Relaxed surfaces of Bi3HfIr4O14 (R-3m)

Miller indices refer to the conventional cell with roughly a = 7.3 Å, c = 17.5 Å. A slab's termination, or an adsorbate's site, needn't be the most stable one. Unless it was free, the lattice is the bulk crystal's, which may come from another functional.

A (10-11) slab (6 Bi, 2 Hf, 8 Ir and 28 O atoms, net moment 1 μB), relaxed in r2SCAN with the first 19 atoms held:
44
Lattice="7.2131 0 0 -3.6065 6.2776 0 0 0 25.4469" pbc="T T F"
O 0 3.814 10.772
O 1.515 1.229 10.918
O 5.698 1.229 10.918
Ir 0 0 11.413
Bi 3.607 0 11.413
Ir -1.803 3.139 11.413
Ir 1.803 3.139 11.413
O -2.092 5.048 11.908
O 2.092 5.048 11.908
O 3.607 2.463 12.054
O 0 0.359 13.393
O -1.619 2.884 13.418
O 1.619 2.884 13.418
O 3.607 0.185 13.685
Ir 0 2.103 14.359
Hf 3.607 2.103 14.359
Bi -1.803 5.242 14.359
Bi 1.803 5.242 14.359
O 3.607 4.021 15.034
O 3.607 2.423 7.591
O -1.801 4.984 7.672
O 1.801 4.984 7.672
O 0 2.377 7.775
Bi 1.791 1.09 8.366
Bi 5.422 1.09 8.366
Hf 0 4.244 8.503
Ir 3.607 4.151 8.513
O 0 6.249 9.245
O 2.049 3.353 9.464
O 5.164 3.353 9.464
O 3.607 5.895 9.459
O 1.64 1.293 15.24
O 5.573 1.293 15.24
O 0 3.873 15.256
O 3.607 1.811 16.594
O -1.58 5.377 16.722
O 1.58 5.377 16.722
Ir 1.734 1.077 17.174
Ir 5.479 1.077 17.174
Ir 0 4.117 17.179
Bi 3.607 4.109 17.381
O -1.47 2.941 17.703
O 1.47 2.941 17.703
O 0 0.402 17.753

A (02-21) slab (12 Bi, 4 Hf, 16 Ir and 56 O atoms, net moment 0.5 μB), relaxed in r2SCAN with the first 34 atoms held:
88
Lattice="7.2131 0 0 -3.6065 12.026 0 0 0 27.3047" pbc="T T F"
O 1.515 0.829 11.61
O 5.698 0.829 11.61
O 0 6.747 11.762
Ir 1.803 2.736 12.114
Ir 5.41 2.736 12.114
O 3.607 6.756 12.102
Hf 0 8.749 12.114
Ir 3.607 8.749 12.114
O 3.607 10.743 12.126
O 0 10.752 12.466
O 2.092 4.643 12.619
O 5.121 4.643 12.619
O 0 3.011 13.004
O -1.987 8.969 13.318
O 1.987 8.969 13.318
Bi 0 5.472 13.652
Ir 3.607 5.472 13.652
Bi -1.803 11.485 13.652
Bi 1.803 11.485 13.652
O 1.987 1.976 13.987
O 5.226 1.976 13.987
O 0 7.934 14.301
O 2.092 6.301 14.686
O 5.121 6.301 14.686
O 0 0.193 14.838
O 3.607 0.202 15.178
Hf 0 2.195 15.19
Ir 3.607 2.195 15.19
O 3.607 4.189 15.203
Ir -1.803 8.208 15.19
Ir 1.803 8.208 15.19
O 0 4.198 15.542
O -1.515 10.115 15.695
O 1.515 10.115 15.695
Bi 3.596 6.978 7.543
Bi 1.535 1.035 7.569
O 1.668 3.096 7.826
O 5.469 3.244 7.957
O 3.611 9.178 8.263
O 3.424 1.197 8.528
O -1.836 7.391 8.647
O 1.821 7.388 8.63
O 3.555 5.235 8.94
Hf 3.841 3.168 9.027
O 0.079 1.359 9.081
Ir -0.035 3.352 9.103
O -0.037 5.298 9.22
Ir -1.876 9.329 9.189
Ir 1.88 9.331 9.214
O -2.073 11.268 9.481
O 2.09 11.215 9.566
O 0.005 9.569 10.027
O 1.559 3.479 10.279
O 5.605 3.507 10.308
Bi 1.774 5.914 10.38
Bi -1.78 6.011 10.443
Bi 0.054 12.006 10.407
Ir 0.01 0.019 10.579
O -1.966 8.544 10.959
O 1.976 8.511 10.96
O 3.621 2.476 11.194
O 3.623 8.482 16.125
O 1.993 2.424 16.36
O 5.229 2.415 16.363
Bi 5.295 4.983 16.742
Ir 0.01 10.925 16.702
Bi 1.877 5.098 16.784
Bi 3.649 10.984 16.904
O -1.57 7.384 16.99
O 1.501 7.377 16.991
O -0.001 1.405 17.305
O -1.493 11.787 17.693
O 1.509 11.733 17.792
O 3.592 5.795 17.932
Ir 1.901 1.616 18.132
Ir 5.301 1.623 18.157
O -0.036 5.599 18.213
O 0.087 9.556 18.167
Ir -0.036 7.564 18.263
Hf 3.854 7.775 18.27
O 5.478 3.534 18.727
O 1.653 3.511 18.75
O 3.391 9.778 18.764
O 3.603 1.651 18.977
Ir -0.038 3.957 19.28
O -1.761 7.71 19.369
O 1.682 7.843 19.467
Bi 1.512 9.903 19.722

A (21-31) slab (15 Bi, 5 Hf, 20 Ir and 70 O atoms, net moment 2.5 μB), relaxed in r2SCAN with the first 42 atoms held:
110
Lattice="7.2398 0 0 -3.5397 15.748 0 0 0 26.477" pbc="T T F"
O 5.467 3.313 11.188
Ir 0.027 4.148 11.385
Ir 3.647 4.148 11.385
Bi -1.743 12.022 11.385
Ir 1.877 12.022 11.385
O 1.826 4.983 11.581
O 0.393 13.316 11.878
O 3.389 13.189 11.956
O 5.341 7.533 12.181
O 2.01 7.984 12.287
O -0.232 15.618 12.42
O -3.228 15.697 12.546
Ir 1.823 1.248 12.555
Bi 5.443 1.248 12.555
O 3.335 2.547 12.564
Bi 0.053 9.122 12.555
Hf 3.673 9.122 12.555
O 0.339 2.626 12.69
O -1.903 10.261 12.823
O 2.006 10.711 12.929
O -0.286 4.929 13.232
O 3.958 5.055 13.154
O -1.719 13.261 13.529
Bi 1.85 6.222 13.725
Ir 5.47 6.222 13.725
Ir 0.08 14.096 13.725
Ir 3.7 14.096 13.725
O 1.88 14.931 13.922
O 3.986 7.516 14.218
O -0.258 7.389 14.296
O 1.694 1.733 14.521
O 5.603 2.184 14.627
O 3.361 9.818 14.76
Hf 0.027 3.322 14.895
Bi 3.647 3.322 14.895
O 0.365 9.897 14.886
Bi -1.743 11.196 14.895
Ir 1.877 11.196 14.895
O 3.389 12.495 14.904
O 0.393 12.574 15.03
O 1.69 4.461 15.163
O 5.599 4.911 15.269
O 1.709 3.518 7.548
O 5.688 3.824 7.504
Bi 3.42 4.834 7.794
Bi -1.444 12.792 7.795
O 3.213 11.4 7.858
O 0.408 11.51 7.904
Ir 1.938 12.791 8.046
O 3.402 14.041 8.021
O 0.351 14.107 8.046
O 1.634 6.166 8.064
Hf -0.098 5.029 8.223
O -1.45 6.528 8.25
O 3.291 0.893 8.54
O 0.282 0.993 8.571
Bi 5.494 2.152 8.869
O 1.884 9.179 8.901
Ir 1.79 2.128 9.051
Ir 0.111 9.993 9.124
Ir 3.63 10.016 9.111
O -1.746 10.891 9.201
O 3.312 3.346 9.562
O 0.288 3.385 9.576
O -1.566 13.705 9.756
O 1.753 13.331 9.883
Hf 0.014 15.146 9.887
Bi 1.925 7.129 10.024
Bi 3.695 14.992 9.976
O 3.986 5.728 10.14
O -0.252 5.713 10.196
Ir 5.495 7.051 10.204
O -0.232 8.35 10.256
O 4.026 8.452 10.349
O 5.275 0.286 10.436
O 1.964 0.816 10.588
O 3.393 10.733 10.917
O 0.351 10.84 10.856
O -0.2 14.934 15.513
O -3.215 14.991 15.473
O 1.862 7.427 15.864
Ir 0.037 8.305 16.049
Ir 1.834 0.367 16.091
Ir 3.653 8.31 16.076
Bi 5.427 0.295 16.19
O -1.775 9.173 16.337
O 0.329 1.672 16.532
O 3.364 1.529 16.609
O 1.832 11.774 16.784
O -0.186 4.133 17.021
O -1.698 11.936 17.003
O 3.853 4.211 17.149
Ir 5.452 5.454 17.118
O -0.287 6.697 17.125
Hf 0.01 13.285 17.137
O 3.973 6.698 17.209
Bi 3.658 13.25 17.405
Bi 1.825 5.642 17.498
O 1.618 14.38 17.6
O -1.471 14.634 17.576
O 0.386 9.328 17.723
O 3.16 9.124 17.814
O 5.462 1.8 18.195
Ir 0.018 2.597 18.198
Ir 3.644 2.59 18.209
Ir 1.946 10.484 18.204
O 1.828 3.373 18.4
Bi -1.431 10.355 18.456
O 0.252 11.791 18.666
O 3.426 11.6 18.836

A (11-20) slab (9 Bi, 3 Hf, 12 Ir and 42 O atoms, net moment 2 μB), relaxed in r2SCAN with the first 22 atoms held:
66
Lattice="7.2398 0 0 0.0534 10.2196 0 0 0 24.3049" pbc="T T F"
Ir 0 0 11.107
Ir 3.62 0 11.107
O 5.419 0.858 11.107
O 1.694 3.477 11.107
O 5.603 3.94 11.107
Hf 0.027 5.11 11.107
Bi 3.647 5.11 11.107
O 1.69 6.279 11.107
O 5.599 6.743 11.107
O 1.874 9.362 11.107
O 0.311 1.288 12.621
O 6.982 8.932 12.621
O 3.307 1.183 12.726
O 3.986 9.037 12.726
Ir 1.823 2.555 12.91
Bi 5.443 2.555 12.91
Bi 1.85 7.665 12.91
Ir 5.47 7.665 12.91
O 0.339 3.927 13.094
O 6.954 6.293 13.094
O 3.335 3.822 13.198
O 3.958 6.398 13.198
O 5.215 1.223 7.396
O 2.079 8.996 7.396
Bi 0 0 7.47
O 2.011 1.46 7.484
O 5.463 4.318 7.536
O 1.83 5.902 7.536
O 5.282 8.76 7.484
Ir 0.027 5.11 7.632
Ir 3.647 5.11 7.632
Hf 3.62 0 7.827
O 3.365 3.772 9.021
O 3.928 6.448 9.021
Bi 5.455 2.532 9.109
O 0.34 3.875 9.105
O 6.953 6.345 9.105
Bi 1.838 7.687 9.109
Ir 1.833 2.517 9.23
Ir 5.461 7.703 9.23
O 0.325 1.219 9.497
O 3.333 1.211 9.537
O 3.961 9.009 9.537
O 6.969 9.001 9.497
O 2.004 1.577 14.673
Ir 0.027 5.11 14.721
Ir 3.647 5.11 14.693
O 5.29 8.642 14.673
O 5.462 4.188 14.768
O 1.831 6.032 14.768
O 5.274 1.291 14.924
O 2.019 8.928 14.924
Bi 0 0 14.979
Hf 3.62 0 15.092
O 3.31 3.802 16.141
O 3.983 6.418 16.141
O 0.502 3.938 16.223
O 6.791 6.282 16.223
Ir 1.751 2.571 16.308
Ir 5.542 7.649 16.308
O 0.302 1.357 16.645
Bi 5.158 2.691 16.602
Bi 2.136 7.529 16.602
O 6.991 8.863 16.645
O 3.366 1.3 16.68
O 3.927 8.92 16.68
